Relaxed structures: Ba8Sb5Te

One point defect at a time was put into Ba8Sb5Te: Ba vacancy (site 1 of 2); Ba vacancy (site 2 of 2); N interstitial. The perfect cell has 28 atoms. Its lattice was held, and the atoms relaxed.

Ba8Sb5Te (I-4), relaxed in r2SCAN:
{"group": "I-4", "cell": {"a": 10.524, "c": 10.519}, "sites": [["Ba", "8g", 0.072, 0.6797, 0.9433], ["Ba", "8g", 0.0725, 0.8238, 0.3034], ["Sb", "2a", 0, 0, 0], ["Sb", "8g", 0.1269, 0.7507, 0.6234], ["Te", "2c", 0, 0.5, 0.25]]}

Ba8Sb5Te (I-4), relaxed in PBEsol:
{"group": "I-4", "cell": {"a": 10.332, "c": 10.324}, "sites": [["Ba", "8g", 0.0726, 0.6786, 0.9446], ["Ba", "8g", 0.0735, 0.8243, 0.3024], ["Sb", "2a", 0, 0, 0], ["Sb", "8g", 0.1266, 0.7509, 0.6236], ["Te", "2c", 0, 0.5, 0.25]]}

A neutral Ba vacancy (site 1 of 2) in Ba8Sb5Te (I-4), 28-atom cell, relaxed in r2SCAN:
27
Lattice="0 0 10.5185 -10.5241 0 0 0 -10.5241 0" pbc="T T T"
Ba -0.762 -7.312 0.102
Sb -10.508 -0.142 0.136
Ba -9.787 -3.488 0.578
Sb -7.939 -6.637 1.316
Sb -2.664 -3.984 1.313
Ba -6.042 -3.42 2.085
Ba -4.512 -7.155 2.207
Te -5.242 -0.041 2.612
Ba -8.636 -9.754 3.185
Ba -1.86 -0.812 3.166
Sb -1.21 -7.894 3.747
Sb -9.22 -2.613 3.986
Ba -1.838 -4.524 4.683
Ba -8.698 -6.065 4.767
Sb -5.248 -5.306 5.324
Ba -6.14 -1.867 5.852
Ba -4.016 -8.638 6.026
Sb -7.632 -9.063 6.527
Sb -2.792 -1.501 6.498
Ba -9.949 -1.46 7.306
Te -10.515 -5.038 7.848
Ba -7.159 -5.976 8.453
Ba -3.421 -4.502 8.471
Sb -6.598 -2.609 9.243
Sb -4.141 -7.836 9.379
Ba -3.383 -0.731 9.897
Ba -7.175 -9.769 9.956

A neutral Ba vacancy (site 1 of 2) in Ba8Sb5Te (I-4), 28-atom cell, relaxed in PBEsol:
27
Lattice="0 0 10.3241 -10.3316 0 0 0 -10.3316 0" pbc="T T T"
Ba -0.751 -7.167 0.085
Sb -10.311 -0.139 0.15
Ba -9.604 -3.438 0.56
Sb -7.797 -6.516 1.3
Sb -2.619 -3.911 1.285
Ba -5.943 -3.366 2.057
Ba -4.43 -7.02 2.177
Te -5.147 -0.041 2.566
Ba -8.478 -9.575 3.129
Ba -1.828 -0.807 3.103
Sb -1.188 -7.749 3.647
Sb -9.055 -2.574 3.912
Ba -1.799 -4.44 4.601
Ba -8.553 -5.967 4.696
Sb -5.158 -5.209 5.225
Ba -6.031 -1.831 5.731
Ba -3.932 -8.484 5.899
Sb -7.468 -8.903 6.411
Sb -2.737 -1.481 6.379
Ba -9.749 -1.412 7.173
Te -10.321 -4.929 7.695
Ba -7.029 -5.871 8.293
Ba -3.364 -4.41 8.307
Sb -6.48 -2.562 9.069
Sb -4.077 -7.684 9.205
Ba -3.331 -0.721 9.727
Ba -7.036 -9.589 9.79

A neutral Ba vacancy (site 2 of 2) in Ba8Sb5Te (I-4), 28-atom cell, relaxed in r2SCAN:
27
Lattice="0 0 10.5185 -10.5241 0 0 0 -10.5241 0" pbc="T T T"
Ba -9.776 -3.362 0.466
Ba -0.789 -7.125 0.555
Sb -7.934 -6.572 1.299
Sb -2.695 -3.866 1.303
Ba -4.533 -7.015 2.036
Te -5.241 -10.38 2.499
Ba -6.026 -3.227 2.537
Ba -8.65 -9.792 3.222
Ba -1.874 -0.75 3.173
Sb -9.377 -2.67 3.814
Sb -1.364 -7.899 3.915
Ba -8.683 -6.031 4.669
Ba -1.901 -4.517 4.689
Sb -5.248 -5.447 5.335
Ba -4.638 -9.057 5.851
Sb -8.015 -9.061 6.594
Sb -2.425 -1.404 6.59
Ba -9.327 -1.872 7.167
Ba -0.843 -8.656 7.304
Te -10.517 -5.218 7.857
Ba -3.467 -4.436 8.372
Ba -7.11 -6.046 8.453
Sb -3.951 -7.879 9.159
Sb -6.481 -2.704 9.457
Ba -7.126 -9.753 9.936
Ba -3.345 -0.753 9.934
Sb -10.498 -10.489 10.489

A neutral Ba vacancy (site 2 of 2) in Ba8Sb5Te (I-4), 28-atom cell, relaxed in PBEsol:
27
Lattice="0 0 10.3241 -10.3316 0 0 0 -10.3316 0" pbc="T T T"
Ba -9.601 -3.308 0.442
Ba -0.78 -6.978 0.528
Sb -7.786 -6.447 1.282
Sb -2.653 -3.795 1.271
Ba -4.44 -6.881 2.002
Te -5.142 -10.19 2.443
Ba -5.922 -3.176 2.507
Ba -1.835 -0.741 3.103
Ba -8.499 -9.6 3.15
Sb -9.217 -2.623 3.741
Sb -1.334 -7.759 3.837
Ba -8.536 -5.925 4.594
Ba -1.862 -4.434 4.608
Sb -5.15 -5.382 5.238
Ba -4.542 -8.906 5.731
Sb -7.869 -8.888 6.478
Sb -2.351 -1.376 6.47
Ba -9.144 -1.838 7.05
Ba -0.838 -8.498 7.175
Te 0 -5.121 7.708
Ba -3.412 -4.34 8.202
Ba -6.981 -5.937 8.296
Sb -3.883 -7.726 8.983
Sb -6.364 -2.657 9.312
Ba -6.989 -9.569 9.763
Ba -3.291 -0.738 9.758
Sb -10.306 -10.295 10.293

A neutral N interstitial in Ba8Sb5Te (I-4), 28-atom cell, relaxed in r2SCAN:
29
Lattice="0 0 10.5185 -10.5241 0 0 0 -10.5241 0" pbc="T T T"
Ba -0.865 -7.268 0.599
Ba -9.834 -3.459 0.611
Sb -8.011 -6.681 1.183
Sb -2.701 -4.001 1.437
Ba -6.088 -3.461 1.992
Ba -4.638 -7.189 2.086
Te -5.34 -0.086 2.549
Ba -8.765 -9.82 3.164
Ba -1.949 -0.841 3.179
Sb -1.371 -7.984 3.945
Sb -9.121 -2.717 3.958
N -5.792 -6.6 4.395
Ba -8.349 -6.157 4.55
Ba -1.58 -4.58 4.698
Sb -5.072 -4.994 5.35
Ba -4.572 -8.529 5.724
Ba -6.092 -1.692 5.828
Sb -2.666 -1.481 6.52
Sb -7.968 -9.241 6.556
Ba -0.825 -8.72 7.291
Ba -9.791 -1.919 7.329
Te -0.036 -5.326 7.941
Ba -7.206 -6.104 8.473
Ba -3.369 -4.527 8.588
Sb -6.598 -2.731 9.13
Sb -4.039 -7.903 9.151
Ba -3.433 -0.765 9.85
Ba -7.234 -9.843 9.889
Sb -0.073 -0.103 10.498

A neutral N interstitial in Ba8Sb5Te (I-4), 28-atom cell, relaxed in PBEsol:
29
Lattice="0 0 10.3241 -10.3316 0 0 0 -10.3316 0" pbc="T T T"
Ba -0.857 -7.116 0.563
Ba -9.627 -3.403 0.577
Sb -7.862 -6.562 1.143
Sb -2.634 -3.924 1.396
Ba -4.538 -7.053 2.048
Ba -5.971 -3.433 2.003
Te -5.233 -0.093 2.515
Ba -8.59 -9.627 3.099
Ba -1.895 -0.832 3.119
Sb -1.333 -7.834 3.865
Sb -8.967 -2.654 3.881
N -5.727 -6.482 4.271
Ba -8.23 -6.041 4.47
Ba -1.571 -4.49 4.616
Sb -4.995 -4.889 5.273
Ba -4.495 -8.355 5.606
Ba -5.979 -1.654 5.726
Sb -7.834 -9.076 6.442
Sb -2.618 -1.453 6.409
Ba -0.83 -8.572 7.169
Ba -9.603 -1.885 7.201
Te -0.026 -5.237 7.781
Ba -7.053 -5.992 8.278
Ba -3.308 -4.444 8.414
Sb -3.965 -7.775 8.986
Sb -6.476 -2.677 8.986
Ba -7.083 -9.655 9.726
Ba -3.384 -0.776 9.7
Sb -0.069 -0.094 10.306
